Relaxed structures from a DFT study of gaseous GaH(NMe2)2; name: bis(dimethylamido)hydridogallium

They can include metastable forms and fragments. An ion may have rearranged or come apart. Learned potentials proposed many of the starting structures.

The neutral form of GaH(NMe2)2 (4 C, 1 Ga, 13 H and 2 N atoms, singlet), relaxed in ωB97X-D3(BJ):
20
pbc="F F F"
Ga -0.674 -0.52 0.616
H -1.675 -1.291 1.529
C 0.27 2.188 0.032
N -0.404 1.259 0.913
C -0.875 1.88 2.134
H -0.365 3.072 -0.172
H 1.221 2.562 0.462
H 0.496 1.721 -0.937
H -1.417 1.151 2.758
H -0.041 2.286 2.741
H -1.565 2.721 1.923
C 1.32 -0.965 -1.479
N 0.186 -1.429 -0.71
C -0.258 -2.751 -1.103
H 1.715 -0.024 -1.073
H 2.145 -1.704 -1.454
H 1.067 -0.797 -2.546
H 0.554 -3.498 -1.009
H -1.094 -3.085 -0.469
H -0.606 -2.775 -2.156

The cation of GaH(NMe2)2 (4 C, 1 Ga, 13 H and 2 N atoms, charge +1, doublet), relaxed in ωB97X-D3(BJ):
20
pbc="F F F"
Ga 0.877 -0.162 -0.903
H 1.75 -0.782 -1.999
C 0.017 -2.84 0.119
N -0.416 -1.498 -0.181
C -1.826 -1.236 -0.038
H -0.538 -3.56 -0.51
H 1.094 -2.958 -0.052
H -0.224 -3.077 1.172
H -2.062 -0.195 -0.293
H -2.394 -1.921 -0.693
H -2.14 -1.45 1
C 1.444 2.567 -0.583
N 0.676 1.415 -0.111
C -0.139 1.706 1.06
H 0.77 3.39 -0.874
H 2.053 2.301 -1.46
H 2.121 2.937 0.206
H 0.487 2.095 1.881
H -0.906 2.465 0.829
H -0.643 0.803 1.432

The anion of GaH(NMe2)2 (4 C, 1 Ga, 13 H and 2 N atoms, charge -1, doublet), relaxed in ωB97X-D3(BJ):
20
pbc="F F F"
Ga 0.586 0.54 0.97
H 0.566 2.171 1.084
C 1.25 -1.284 -1.181
N 1.287 0.094 -0.768
C 2.478 0.758 -1.219
H 0.341 -1.771 -0.791
H 1.24 -1.381 -2.292
H 2.126 -1.88 -0.823
H 2.545 0.779 -2.331
H 2.489 1.804 -0.867
H 3.423 0.278 -0.86
C -2.015 0.186 -0.165
N -1.191 -0.24 0.939
C -1.933 -0.238 2.17
H -1.424 0.205 -1.095
H -2.88 -0.5 -0.323
H -2.448 1.209 -0.029
H -1.287 -0.554 3.008
H -2.799 -0.939 2.134
H -2.356 0.763 2.44
